Relaxed point defects in GePdO4Cu2 (C2/m)

Each is one defect in a periodic cell, named by the atoms that it adds and removes. Nearby atoms may have rearranged, and its site needn't be the most stable one. Unless it was free, the lattice is the bulk crystal's, which may come from another functional.

O in place of one Ge atom (Cu20Ge9O41Pd10, charge -3, atomic moments summing to 1 μB), loosely relaxed in r2SCAN:
80
Lattice="-4.0184 7.2238 -5.4485 -4.0184 -7.2238 -5.4485 -11.6449 0 1.0493" pbc="T T T"
O -12.872 0.018 -9.613
Cu -11.038 0.05 -9.431
O -9.254 0.018 -9.203
O -15.024 -1.444 -8.787
O -15.016 1.441 -8.788
Pd -8.95 -1.422 -7.923
Pd -8.954 1.446 -7.902
Pd -14.75 -2.891 -7.37
Pd -14.763 -0.004 -7.384
Pd -14.733 2.876 -7.379
O -5.193 5.105 -6.609
O -8.689 -2.898 -6.495
O -8.691 0.001 -6.467
O -8.653 2.909 -6.46
O -5.133 -5.393 -6.404
Cu -6.882 -5.606 -6.295
Cu -6.836 -2.874 -6.276
Cu -6.841 -0.007 -6.272
Cu -6.806 2.81 -6.268
O -5.01 -2.795 -6.128
O -5 -0.01 -6.137
O -4.976 2.773 -6.132
O -14.48 -4.307 -5.987
O -14.503 -1.427 -5.98
O -14.483 1.412 -5.974
O -14.445 4.278 -5.988
Cu -12.661 -4.339 -5.744
O -10.825 -4.331 -5.651
Cu -12.665 -1.449 -5.734
Cu -12.644 1.439 -5.726
Cu -12.628 4.315 -5.745
O -10.824 -1.446 -5.65
O -10.807 1.457 -5.643
O -10.8 4.332 -5.642
Ge -4.012 -4.398 -5.435
Ge -9.857 -5.771 -4.898
Ge -9.834 -2.891 -4.92
Ge -9.825 0.001 -4.915
Ge -9.809 2.895 -4.901
Ge -9.856 5.788 -4.885
Ge -15.641 -1.451 -4.37
Ge -15.627 1.404 -4.374
Ge -15.59 4.298 -4.368
O -8.844 -4.338 -4.176
O -8.829 -1.456 -4.193
O -8.823 1.447 -4.177
O -8.837 4.36 -4.161
Cu -6.997 -1.453 -4.081
Cu -6.993 1.439 -4.077
Cu -7.01 4.374 -4.094
Cu -7.009 -4.333 -4.046
O -5.189 4.336 -3.885
O -5.187 -4.293 -3.813
O -5.164 -1.425 -3.809
O -5.158 1.427 -3.827
O -14.65 -2.825 -3.654
O -14.64 -0.016 -3.633
O -14.632 2.788 -3.635
O -14.641 5.552 -3.571
Cu -12.863 5.696 -3.563
Cu -12.853 -5.676 -3.537
O -14.613 -5.526 -3.484
Cu -12.817 -2.882 -3.534
Cu -12.796 -0.015 -3.517
Cu -12.798 2.86 -3.524
O -10.941 -0.009 -3.36
O -10.96 -2.907 -3.349
O -10.95 2.899 -3.342
Pd -4.951 2.908 -2.461
Pd -4.905 -2.879 -2.421
Pd -4.964 0.009 -2.423
Pd -10.635 -1.446 -1.923
Pd -10.685 1.426 -1.91
O -1.18 -0.651 -1.124
O -4.713 -1.425 -1
O -4.717 1.468 -1.034
Cu -2.918 -0.948 -0.822
O -10.418 -0.012 -0.623
Cu -8.662 0.006 -0.27
O -6.819 0.007 -0.168

Cu in place of one O atom (Cu21Ge10O39Pd10, charge +1), loosely relaxed in r2SCAN:
80
Lattice="-4.0184 7.2238 -5.4485 -4.0184 -7.2238 -5.4485 -11.6449 0 1.0493" pbc="T T T"
O -12.854 0 -9.638
Cu -11.002 0 -9.489
O -9.134 0 -9.262
O -15.006 -1.454 -8.777
O -15.007 1.455 -8.776
Pd -8.827 -1.329 -7.84
Pd -8.828 1.326 -7.839
Pd -14.79 -2.897 -7.372
Pd -14.803 0 -7.386
Pd -14.789 2.898 -7.372
Cu -17.51 -0.027 -7.029
O -8.73 -2.852 -6.481
O -8.729 2.85 -6.482
Cu -6.874 -5.787 -6.258
Cu -6.888 -2.851 -6.299
Cu -6.887 2.857 -6.3
Cu -6.871 5.785 -6.257
O -5.059 -2.893 -6.172
Cu -7.322 -0.004 -6.185
O -5.171 -0.001 -6.16
O -5.059 2.894 -6.172
O -5.037 -5.786 -6.143
O -5.033 5.787 -6.143
O -14.55 -4.334 -5.962
O -14.577 -1.437 -5.98
O -14.578 1.436 -5.979
O -14.547 4.334 -5.962
Cu -12.7 -4.329 -5.75
Cu -12.719 -1.434 -5.756
Cu -12.697 4.327 -5.755
Cu -12.719 1.435 -5.75
O -10.865 -4.335 -5.632
O -10.87 -1.43 -5.648
O -10.87 1.43 -5.648
O -10.862 4.335 -5.633
Ge -4.063 -4.328 -5.413
Ge -4.093 -1.451 -5.44
Ge -4.094 1.451 -5.441
Ge -4.061 4.326 -5.415
Ge -9.844 -5.779 -4.917
Ge -9.871 -2.893 -4.922
Ge -9.868 2.892 -4.922
Ge -9.841 5.778 -4.916
Ge -9.965 -0.001 -4.827
O -8.861 -4.324 -4.193
O -8.89 -1.416 -4.193
O -8.89 1.413 -4.192
O -8.859 4.323 -4.192
Cu -7.023 -4.339 -4.07
Cu -7.059 -1.421 -4.073
Cu -7.057 1.42 -4.075
Cu -7.021 4.341 -4.068
O -5.189 -4.347 -3.843
O -5.216 -1.455 -3.846
O -5.215 1.454 -3.846
O -5.186 4.348 -3.844
O -14.673 -5.78 -3.664
O -14.706 -2.877 -3.674
O -14.763 0 -3.69
O -14.704 2.877 -3.673
O -14.671 5.781 -3.666
Cu -12.868 -2.868 -3.555
Cu -12.866 2.871 -3.558
Cu -12.841 -5.782 -3.535
Cu -12.926 -0.002 -3.548
Cu -12.838 5.78 -3.548
O -11.017 -2.879 -3.328
O -11.076 0.001 -3.298
O -11.015 2.88 -3.329
Pd -4.952 -2.922 -2.44
Pd -4.954 -0.002 -2.448
Pd -4.953 2.923 -2.44
Pd -10.786 -1.451 -1.908
Pd -10.788 1.45 -1.907
O -4.7 -1.454 -1.054
O -4.703 1.453 -1.057
O -10.516 -0.001 -0.52
Cu -8.665 0.001 -0.316
O -6.834 0 -0.171
Ge -0.006 0.002 -0.004

Cu in place of one O atom (Cu21Ge10O39Pd10, charge -1), loosely relaxed in r2SCAN:
80
Lattice="-4.0184 7.2238 -5.4485 -4.0184 -7.2238 -5.4485 -11.6449 0 1.0493" pbc="T T T"
O -12.821 0.055 -9.663
Cu -10.962 0.052 -9.61
O -9.125 0.04 -9.407
O -15.001 -1.401 -8.778
O -14.974 1.461 -8.807
Pd -8.775 -1.363 -8.039
Cu -11.184 -1.037 -7.527
Pd -14.758 0.021 -7.383
Pd -14.745 2.904 -7.411
Pd -14.771 -2.848 -7.346
Pd -8.945 0.849 -7.054
O -8.692 -2.832 -6.556
Cu -6.873 -0.072 -6.377
O -8.742 2.899 -6.413
Cu -6.829 -5.733 -6.329
Cu -6.839 -2.819 -6.318
Cu -6.887 2.82 -6.306
Cu -6.846 5.761 -6.348
O -5.01 5.763 -6.261
O -4.997 -5.759 -6.216
O -5.032 2.843 -6.246
O -5.004 -2.878 -6.146
O -5.01 -0.026 -6.131
O -14.521 -4.302 -5.96
O -14.545 -1.411 -5.956
O -14.534 1.455 -6.003
O -14.512 4.337 -6.023
Cu -12.67 -4.3 -5.752
Cu -12.67 4.373 -5.754
O -10.82 -4.297 -5.66
Cu -12.721 -1.444 -5.668
Cu -12.704 1.513 -5.743
O -10.871 -1.421 -5.608
O -10.838 4.41 -5.602
Ge -4.03 1.434 -5.461
O -10.906 1.583 -5.527
Ge -4.05 -4.341 -5.36
Ge -4.012 -1.447 -5.407
Ge -9.79 -2.861 -4.956
Ge -9.813 -5.733 -4.944
Ge -9.746 0.113 -4.928
Ge -9.825 5.836 -4.915
Ge -9.834 2.984 -4.85
Ge -15.69 4.31 -4.463
O -8.8 -4.3 -4.231
O -8.817 -1.408 -4.235
Cu -6.954 -4.328 -4.086
Cu -6.977 -1.437 -4.119
Cu -6.999 1.462 -4.09
O -8.839 4.433 -4.127
Cu -6.997 4.434 -4.058
O -8.843 1.564 -4.048
O -5.159 4.25 -3.984
O -5.146 1.436 -3.864
O -5.137 -4.388 -3.823
O -5.134 -1.476 -3.827
O -14.632 -5.787 -3.71
O -14.641 -2.883 -3.652
O -14.638 0.014 -3.666
O -14.665 2.881 -3.732
O -14.662 5.748 -3.739
Cu -12.808 -5.772 -3.582
Cu -12.836 2.922 -3.557
Cu -12.83 5.785 -3.575
Cu -12.806 -2.896 -3.534
Cu -12.798 0.045 -3.534
O -10.945 -2.872 -3.364
O -10.94 0.035 -3.343
O -10.997 2.959 -3.284
Pd -4.907 -0.01 -2.454
Pd -4.899 2.918 -2.498
Pd -4.928 -2.974 -2.432
Pd -10.709 -1.424 -1.965
Pd -10.732 1.48 -1.921
O -4.681 -1.452 -1.051
O -4.664 1.475 -1.08
O -10.489 0.008 -0.557
Cu -8.645 0.027 -0.312
O -6.801 0.048 -0.198
Ge -11.649 0 1.029

Cu in place of one O atom (Cu21Ge10O39Pd10, charge -3), loosely relaxed in r2SCAN:
80
Lattice="-4.0184 7.2238 -5.4485 -4.0184 -7.2238 -5.4485 -11.6449 0 1.0493" pbc="T T T"
O -12.848 0.017 -9.609
Cu -10.993 -0.005 -9.461
O -9.156 0.044 -9.428
O -15.038 -1.421 -8.777
O -15.005 1.436 -8.787
Pd -8.759 -1.29 -7.929
Pd -14.806 -2.891 -7.378
Pd -14.783 0.002 -7.38
Pd -14.775 2.891 -7.393
Pd -8.611 1.156 -7.331
Cu -10.884 -0.049 -6.885
O -8.706 -2.897 -6.52
O -8.683 3.051 -6.41
Cu -6.851 -5.774 -6.273
Cu -6.863 -2.868 -6.336
Cu -6.905 -0.201 -6.31
O -5.009 2.846 -6.266
Cu -6.847 2.904 -6.311
Cu -6.861 5.777 -6.292
O -5.024 5.757 -6.257
O -5.016 -5.766 -6.235
O -5.023 -2.892 -6.184
O -5.019 -0.036 -6.157
O -14.539 -4.323 -5.973
O -14.558 -1.451 -5.985
O -14.544 1.432 -5.987
O -14.534 4.333 -6.001
Cu -12.688 -4.353 -5.764
Cu -12.727 -1.578 -5.779
Cu -12.709 1.56 -5.786
O -10.917 1.724 -5.775
Cu -12.694 4.385 -5.768
O -10.935 -1.667 -5.717
O -10.843 -4.395 -5.642
O -10.863 4.441 -5.626
Ge -4.035 1.424 -5.47
Ge -4.067 4.31 -5.478
Ge -4.065 -4.347 -5.393
Ge -4.021 -1.46 -5.442
Ge -9.165 0.062 -5.133
Ge -9.837 -2.924 -4.951
Ge -9.821 -5.775 -4.912
Ge -9.869 2.984 -4.91
Ge -9.834 5.818 -4.903
O -8.828 -4.365 -4.175
Cu -6.976 -4.364 -4.05
O -8.792 -1.579 -4.137
Cu -6.961 -1.614 -4.06
O -8.825 1.642 -4.077
Cu -6.983 1.61 -4.063
O -8.875 4.419 -4.109
Cu -7.024 4.363 -4.088
O -5.194 4.249 -3.962
O -5.124 -1.462 -3.87
O -5.144 1.449 -3.908
O -5.144 -4.354 -3.845
O -14.656 -5.788 -3.705
O -14.662 -2.895 -3.675
O -14.64 -0.007 -3.706
O -14.68 2.873 -3.714
O -14.686 5.747 -3.716
Cu -12.83 -5.772 -3.577
Cu -12.827 -2.897 -3.564
Cu -12.79 0.001 -3.611
Cu -12.857 2.891 -3.571
Cu -12.859 5.774 -3.574
O -10.982 -2.908 -3.351
O -10.98 0.016 -3.328
O -11.025 2.92 -3.341
Pd -4.922 -2.908 -2.451
Pd -4.91 0.019 -2.469
Pd -4.912 2.895 -2.478
Pd -10.761 -1.431 -1.976
Pd -10.774 1.443 -1.954
O -4.688 -1.425 -1.034
O -4.671 1.453 -1.028
O -10.51 -0.005 -0.54
Cu -8.663 0.012 -0.309
O -6.817 0.021 -0.18
Ge -0.032 -0.006 -0.016

Cu in place of one Ge atom (Cu21Ge9O40Pd10, charge -3), loosely relaxed in r2SCAN:
80
Lattice="-4.0184 7.2238 -5.4485 -4.0184 -7.2238 -5.4485 -11.6449 0 1.0493" pbc="T T T"
O -12.86 -0.001 -9.648
Cu -11.011 0 -9.548
O -9.197 0 -9.264
O -15.005 -1.445 -8.818
O -15.005 1.447 -8.814
Pd -8.974 -1.452 -7.913
Pd -8.971 1.452 -7.916
Pd -14.748 -2.879 -7.401
Pd -14.758 -0.001 -7.407
Pd -14.748 2.882 -7.397
O -8.698 -2.913 -6.478
O -8.713 0.001 -6.485
O -8.698 2.91 -6.479
Cu -6.847 -5.678 -6.284
O -5.06 -5.581 -6.266
Cu -6.85 -2.876 -6.283
Cu -6.862 -0.001 -6.288
Cu -6.85 2.878 -6.283
O -5.058 5.588 -6.251
Cu -6.847 5.673 -6.283
O -5.014 -2.827 -6.182
O -5.019 -0.001 -6.18
O -5.013 2.83 -6.178
O -14.497 -4.292 -6.004
O -14.513 -1.433 -5.987
O -14.515 1.432 -5.989
O -14.498 4.293 -5.999
Cu -12.666 -4.338 -5.773
Cu -12.674 -1.446 -5.754
Cu -12.674 1.446 -5.755
Cu -12.666 4.336 -5.77
O -10.826 -4.343 -5.671
O -10.836 -1.451 -5.658
O -10.836 1.45 -5.657
O -10.826 4.342 -5.674
Ge -4.016 4.328 -5.446
Ge -9.839 -5.784 -4.925
Ge -9.838 -2.897 -4.925
Ge -9.839 -0.001 -4.926
Ge -9.839 2.896 -4.926
Ge -9.839 5.782 -4.927
Ge -15.662 -4.328 -4.406
Ge -15.661 -1.436 -4.402
Ge -15.663 1.435 -4.401
O -8.852 -4.344 -4.18
O -8.842 -1.451 -4.195
O -8.843 1.449 -4.194
O -8.852 4.342 -4.182
Cu -7.011 -4.336 -4.082
Cu -7.005 -1.447 -4.096
Cu -7.005 1.444 -4.097
Cu -7.012 4.337 -4.079
O -5.18 -4.293 -3.853
O -5.164 -1.433 -3.864
O -5.165 1.431 -3.865
O -5.181 4.291 -3.849
O -14.664 -2.832 -3.674
O -14.66 -0.001 -3.673
O -14.665 2.826 -3.671
Cu -12.831 -5.673 -3.567
O -14.62 -5.589 -3.602
Cu -12.828 -2.879 -3.568
Cu -12.818 0 -3.562
Cu -12.828 2.874 -3.568
O -14.617 5.58 -3.584
Cu -12.831 5.677 -3.567
O -10.979 -2.91 -3.372
O -10.966 -0.002 -3.367
O -10.98 2.911 -3.375
Pd -4.927 -2.882 -2.455
Pd -4.927 2.878 -2.453
Pd -4.918 0 -2.446
Pd -10.705 -1.452 -1.936
Pd -10.703 1.449 -1.94
O -4.673 -1.447 -1.039
O -4.673 1.444 -1.035
O -10.481 0 -0.586
Cu -8.667 -0.001 -0.305
O -6.817 0 -0.205
Cu -11.643 0 1.048

Cu in place of one Ge atom (Cu21Ge9O40Pd10, charge -2, atomic moments summing to 1 μB), loosely relaxed in r2SCAN:
80
Lattice="-4.0184 7.2238 -5.4485 -4.0184 -7.2238 -5.4485 -11.6449 0 1.0493" pbc="T T T"
O -12.875 -0.001 -9.637
Cu -11.045 0.001 -9.481
O -9.252 0 -9.194
O -15.01 -1.438 -8.807
O -15.011 1.439 -8.808
Pd -8.974 -1.45 -7.888
Pd -8.973 1.449 -7.889
Pd -14.762 -2.882 -7.397
Pd -14.766 0.001 -7.402
Pd -14.762 2.88 -7.396
O -8.692 -2.918 -6.483
O -8.708 0 -6.474
O -8.693 2.916 -6.483
Cu -6.838 -5.727 -6.271
Cu -6.848 -2.894 -6.278
Cu -6.857 -0.001 -6.281
Cu -6.848 2.893 -6.277
Cu -6.837 5.726 -6.27
O -5.037 -5.67 -6.225
O -5.014 -2.86 -6.172
O -5.016 0 -6.169
O -5.014 2.861 -6.171
O -5.034 5.674 -6.218
O -14.506 -4.313 -6.01
O -14.52 -1.434 -5.994
O -14.521 1.432 -5.993
O -14.506 4.312 -6.009
Cu -12.669 -4.343 -5.777
Cu -12.676 -1.451 -5.757
Cu -12.675 1.449 -5.757
Cu -12.67 4.343 -5.775
O -10.828 -4.346 -5.667
O -10.837 -1.455 -5.654
O -10.837 1.454 -5.653
O -10.828 4.346 -5.667
Ge -9.839 -5.784 -4.926
Ge -9.839 -2.9 -4.926
Ge -9.84 -0.001 -4.926
Ge -9.839 2.899 -4.926
Ge -9.838 5.782 -4.926
Ge -15.661 -4.352 -4.403
Ge -15.661 -1.448 -4.401
Ge -15.662 1.447 -4.401
Ge -15.661 4.35 -4.4
O -8.849 -4.347 -4.185
O -8.842 -1.455 -4.198
O -8.843 1.453 -4.198
O -8.849 4.345 -4.184
Cu -7.008 -4.343 -4.078
Cu -7.004 -1.449 -4.092
Cu -7.005 1.45 -4.093
Cu -7.008 4.342 -4.075
O -5.158 -1.433 -3.858
O -5.159 1.433 -3.858
O -5.171 -4.312 -3.844
O -5.172 4.311 -3.843
O -14.664 -2.863 -3.681
O -14.664 -0.001 -3.681
O -14.664 2.859 -3.68
O -14.642 -5.675 -3.635
Cu -12.841 -5.73 -3.582
Cu -12.83 -2.894 -3.573
Cu -12.824 0 -3.569
Cu -12.831 2.894 -3.573
O -14.641 5.669 -3.628
Cu -12.84 5.729 -3.581
O -10.985 -2.918 -3.369
O -10.972 -0.001 -3.378
O -10.986 2.918 -3.369
Pd -4.915 -2.881 -2.456
Pd -4.911 -0.002 -2.45
Pd -4.915 2.881 -2.455
Pd -10.703 -1.45 -1.965
Pd -10.703 1.449 -1.966
O -4.666 -1.441 -1.045
O -4.667 1.438 -1.045
O -10.423 0 -0.66
Cu -8.63 -0.002 -0.373
O -6.801 -0.001 -0.215
Cu -11.642 0 1.046

Pd in place of one O atom (Cu20Ge10O39Pd11, charge -2), loosely relaxed in r2SCAN:
80
Lattice="-4.0184 7.2238 -5.4485 -4.0184 -7.2238 -5.4485 -11.6449 0 1.0493" pbc="T T T"
Cu -10.937 -0.027 -9.773
O -12.814 0.033 -9.707
O -9.128 0.001 -9.441
O -14.989 -1.407 -8.778
O -14.969 1.44 -8.813
Pd -8.875 -1.361 -8.018
Pd -11.688 0.245 -7.499
Pd -14.736 0.013 -7.375
Pd -14.751 2.884 -7.41
Pd -14.756 -2.852 -7.335
Pd -8.919 0.847 -7.063
O -8.692 -2.839 -6.547
Cu -6.817 -5.723 -6.352
Cu -6.873 -0.09 -6.351
O -8.751 2.891 -6.413
Cu -6.831 5.702 -6.375
Cu -6.837 -2.822 -6.313
Cu -6.889 2.804 -6.302
O -4.991 5.735 -6.284
O -4.982 -5.767 -6.23
O -5.032 2.829 -6.229
O -4.995 -2.89 -6.142
O -4.998 -0.047 -6.133
O -14.515 -4.314 -5.956
O -14.499 -1.418 -5.951
O -14.554 1.453 -5.984
O -14.512 4.31 -6.015
Cu -12.666 -4.309 -5.754
Cu -12.647 -1.44 -5.751
O -10.818 -4.315 -5.659
Cu -12.736 1.59 -5.657
Cu -12.673 4.345 -5.743
O -10.816 -1.438 -5.579
O -10.843 4.391 -5.594
Ge -4.032 1.417 -5.451
O -10.925 1.573 -5.454
Ge -4.045 -4.358 -5.359
Ge -9.812 -5.747 -4.957
Ge -9.778 -2.864 -4.955
Ge -9.734 0.061 -4.963
Ge -9.828 5.817 -4.924
Ge -9.825 2.961 -4.835
Ge -15.633 -1.461 -4.365
Ge -15.687 4.298 -4.45
O -8.796 -4.326 -4.237
O -8.775 -1.428 -4.207
Cu -6.946 -1.448 -4.102
O -8.839 1.537 -4.051
Cu -6.996 1.453 -4.086
O -8.844 4.414 -4.131
Cu -7.002 4.371 -4.103
Cu -6.952 -4.436 -4.028
O -5.165 4.254 -3.976
O -5.141 1.425 -3.861
O -5.118 -4.419 -3.815
O -5.107 -1.489 -3.829
O -14.647 5.733 -3.753
O -14.623 -5.804 -3.71
O -14.631 -2.901 -3.653
O -14.629 0.002 -3.66
O -14.67 2.87 -3.707
Cu -12.801 -5.784 -3.588
Cu -12.79 -2.887 -3.572
Cu -12.821 5.777 -3.571
Cu -12.784 0.005 -3.547
Cu -12.843 2.924 -3.504
O -10.932 -2.897 -3.355
O -10.93 0.014 -3.323
O -10.995 2.958 -3.264
Pd -4.893 -0.024 -2.456
Pd -4.898 2.92 -2.494
Pd -4.926 -2.99 -2.434
Pd -10.707 -1.446 -1.962
Pd -10.728 1.466 -1.92
O -4.677 -1.474 -1.061
O -4.659 1.468 -1.091
O -10.484 -0.007 -0.557
Cu -8.642 0.012 -0.323
O -6.802 0.031 -0.216
Ge -11.64 -0.018 1.026

Pd in place of one O atom (Cu20Ge10O39Pd11, charge -1, atomic moments summing to 1 μB), loosely relaxed in r2SCAN:
80
Lattice="-4.0184 7.2238 -5.4485 -4.0184 -7.2238 -5.4485 -11.6449 0 1.0493" pbc="T T T"
Cu -10.93 -0.039 -9.796
O -12.802 0.032 -9.697
O -9.132 0.002 -9.439
O -14.986 -1.409 -8.774
O -14.965 1.439 -8.811
Pd -8.876 -1.355 -8.011
Pd -11.629 0.311 -7.54
Pd -14.727 0.013 -7.378
Pd -14.747 2.886 -7.412
Pd -14.757 -2.856 -7.334
Pd -8.951 0.857 -7.06
O -8.692 -2.839 -6.551
Cu -6.815 -5.717 -6.355
Cu -6.881 -0.135 -6.369
O -8.748 2.89 -6.413
Cu -6.829 5.698 -6.381
Cu -6.839 -2.829 -6.316
Cu -6.893 2.808 -6.298
O -4.996 5.737 -6.273
O -4.986 -5.77 -6.222
O -5.037 2.828 -6.228
O -4.998 -2.891 -6.146
O -5.005 -0.046 -6.141
O -14.517 -4.316 -5.957
O -14.494 -1.417 -5.956
O -14.543 1.451 -5.987
O -14.514 4.31 -6.015
Cu -12.669 -4.313 -5.755
Cu -12.642 -1.431 -5.755
O -10.82 -4.312 -5.663
Cu -12.674 4.357 -5.744
O -10.816 -1.433 -5.588
Cu -12.73 1.586 -5.636
O -10.842 4.387 -5.595
Ge -4.037 1.415 -5.453
O -10.924 1.573 -5.46
Ge -4.044 -4.356 -5.358
Ge -9.815 -5.741 -4.958
Ge -9.785 -2.866 -4.957
Ge -9.749 0.053 -4.931
Ge -9.83 5.811 -4.922
Ge -9.826 2.967 -4.829
Ge -15.638 -1.463 -4.369
Ge -15.684 4.297 -4.449
O -8.795 -4.324 -4.239
O -8.78 -1.43 -4.209
Cu -6.952 -1.452 -4.095
Cu -6.999 1.447 -4.082
O -8.842 1.533 -4.059
Cu -6.996 4.347 -4.101
O -8.835 4.414 -4.128
Cu -6.953 -4.411 -4.035
O -5.161 4.255 -3.968
O -5.145 1.425 -3.86
O -5.123 -4.412 -3.814
O -5.113 -1.49 -3.828
O -14.625 -5.805 -3.704
O -14.633 -2.898 -3.656
O -14.638 0 -3.665
O -14.67 2.866 -3.713
O -14.648 5.732 -3.748
Cu -12.799 -5.782 -3.598
Cu -12.794 -2.89 -3.568
Cu -12.82 5.78 -3.569
Cu -12.798 -0.004 -3.531
Cu -12.848 2.933 -3.497
O -10.936 -2.895 -3.355
O -10.941 0.014 -3.322
O -10.999 2.954 -3.265
Pd -4.896 -0.024 -2.457
Pd -4.896 2.914 -2.491
Pd -4.916 -2.985 -2.436
Pd -10.707 -1.447 -1.96
Pd -10.73 1.466 -1.916
O -4.67 -1.47 -1.055
O -4.654 1.462 -1.087
O -10.479 -0.009 -0.558
Cu -8.634 0.01 -0.326
O -6.791 0.029 -0.208
Ge -11.631 -0.018 1.025

Pd in place of one Ge atom (Cu20Ge9O40Pd11, charge -2), loosely relaxed in r2SCAN:
80
Lattice="-4.0184 7.2238 -5.4485 -4.0184 -7.2238 -5.4485 -11.6449 0 1.0493" pbc="T T T"
O -12.883 -0.001 -9.63
Cu -11.059 0.001 -9.468
O -9.267 -0.001 -9.158
O -15.015 -1.438 -8.813
O -15.012 1.441 -8.811
Pd -8.993 -1.475 -7.86
Pd -8.989 1.478 -7.865
Pd -14.758 -2.877 -7.399
Pd -14.766 0 -7.397
Pd -14.757 2.882 -7.395
O -8.683 -2.947 -6.463
O -8.714 0.003 -6.466
O -8.685 2.94 -6.46
Cu -6.839 -5.744 -6.254
O -5.027 -5.643 -6.251
Cu -6.845 -2.89 -6.276
Cu -6.862 0.001 -6.28
Cu -6.846 2.884 -6.275
Cu -6.842 5.738 -6.256
O -5.01 -2.847 -6.189
O -5.019 0 -6.181
O -5.011 2.847 -6.187
O -5.032 5.64 -6.242
O -14.502 -4.299 -5.993
O -14.518 -1.437 -5.985
O -14.518 1.433 -5.985
O -14.503 4.302 -5.986
Cu -12.665 -4.339 -5.782
Cu -12.673 -1.454 -5.758
Cu -12.673 1.45 -5.759
Cu -12.666 4.339 -5.777
O -10.825 -4.352 -5.68
O -10.834 -1.461 -5.662
O -10.836 1.461 -5.654
O -10.826 4.352 -5.681
Ge -4.018 4.295 -5.448
Ge -9.839 -5.782 -4.925
Ge -9.839 -2.908 -4.926
Ge -9.84 -0.001 -4.926
Ge -9.84 2.908 -4.925
Ge -9.839 5.78 -4.927
Ge -15.66 -4.297 -4.405
Ge -15.662 -1.431 -4.401
Ge -15.662 1.431 -4.402
O -8.851 -4.352 -4.171
O -8.843 -1.461 -4.197
O -8.846 1.46 -4.191
O -8.851 4.351 -4.171
Cu -7.011 -4.339 -4.076
Cu -7.006 -1.451 -4.092
Cu -7.007 1.452 -4.093
Cu -7.011 4.338 -4.071
O -5.174 -4.302 -3.866
O -5.16 -1.435 -3.867
O -5.161 1.435 -3.867
O -5.175 4.298 -3.859
O -14.668 -2.848 -3.665
O -14.66 -0.001 -3.671
O -14.667 2.846 -3.664
Cu -12.836 -5.742 -3.595
O -14.646 -5.64 -3.611
Cu -12.832 -2.884 -3.577
Cu -12.817 -0.002 -3.572
Cu -12.832 2.888 -3.576
O -14.651 5.641 -3.601
Cu -12.839 5.747 -3.597
O -10.993 -2.941 -3.391
O -10.965 -0.004 -3.386
O -10.994 2.945 -3.389
Pd -4.921 -2.882 -2.456
Pd -4.911 0 -2.455
Pd -4.916 2.876 -2.454
Pd -10.688 -1.479 -1.988
Pd -10.684 1.473 -1.992
O -4.665 -1.442 -1.041
O -4.663 1.437 -1.038
O -10.41 -0.001 -0.693
Cu -8.618 -0.003 -0.382
O -6.793 -0.001 -0.222
Pd -11.642 -0.001 1.048

Pd in place of one Ge atom (Cu20Ge9O40Pd11, charge -1, atomic moments summing to 1 μB), loosely relaxed in r2SCAN:
80
Lattice="-4.0184 7.2238 -5.4485 -4.0184 -7.2238 -5.4485 -11.6449 0 1.0493" pbc="T T T"
O -12.88 -0.001 -9.636
Cu -11.059 0 -9.498
O -9.268 0 -9.181
O -15.007 -1.437 -8.805
O -15.007 1.438 -8.804
Pd -8.971 -1.462 -7.878
Pd -8.973 1.461 -7.878
Pd -14.759 -2.878 -7.398
Pd -14.765 -0.001 -7.398
Pd -14.758 2.877 -7.397
O -8.692 -2.922 -6.485
O -8.71 0 -6.482
O -8.693 2.92 -6.486
Cu -6.846 -5.736 -6.264
Cu -6.851 -2.887 -6.278
Cu -6.86 0 -6.281
Cu -6.851 2.884 -6.279
Cu -6.846 5.733 -6.266
O -5.033 -5.644 -6.239
O -5.015 -2.848 -6.179
O -5.02 0 -6.176
O -5.015 2.848 -6.178
O -5.034 5.642 -6.238
O -14.508 -4.31 -6.001
O -14.52 -1.435 -5.991
O -14.52 1.433 -5.991
O -14.508 4.309 -6
Cu -12.669 -4.334 -5.777
Cu -12.675 -1.45 -5.761
Cu -12.675 1.447 -5.762
Cu -12.669 4.333 -5.776
O -10.83 -4.344 -5.665
O -10.837 -1.454 -5.653
O -10.838 1.453 -5.652
O -10.83 4.344 -5.665
Ge -9.838 -5.781 -4.926
Ge -9.839 -2.899 -4.926
Ge -9.839 0 -4.926
Ge -9.839 2.898 -4.926
Ge -9.838 5.78 -4.926
Ge -15.661 -4.294 -4.402
Ge -15.662 -1.43 -4.401
Ge -15.662 1.429 -4.401
Ge -15.662 4.293 -4.401
O -8.847 -4.345 -4.187
O -8.841 -1.454 -4.2
O -8.842 1.453 -4.199
O -8.848 4.343 -4.188
Cu -7.009 -4.334 -4.076
Cu -7.004 -1.447 -4.089
Cu -7.004 1.448 -4.089
Cu -7.009 4.333 -4.075
O -5.17 -4.31 -3.852
O -5.159 -1.434 -3.861
O -5.159 1.434 -3.861
O -5.17 4.309 -3.851
O -14.663 -2.849 -3.673
O -14.659 -0.001 -3.675
O -14.664 2.847 -3.674
Cu -12.832 -5.736 -3.585
O -14.644 -5.643 -3.615
Cu -12.828 -2.885 -3.572
Cu -12.82 -0.001 -3.569
Cu -12.828 2.886 -3.573
O -14.644 5.643 -3.614
Cu -12.832 5.738 -3.587
O -10.985 -2.921 -3.366
O -10.969 -0.001 -3.37
O -10.986 2.921 -3.366
Pd -4.919 -2.878 -2.455
Pd -4.912 -0.001 -2.454
Pd -4.918 2.877 -2.455
Pd -10.705 -1.462 -1.974
Pd -10.705 1.461 -1.975
O -4.671 -1.439 -1.048
O -4.671 1.436 -1.048
O -10.408 0 -0.672
Cu -8.616 -0.001 -0.356
O -6.795 0 -0.217
Pd -11.643 -0.001 1.047
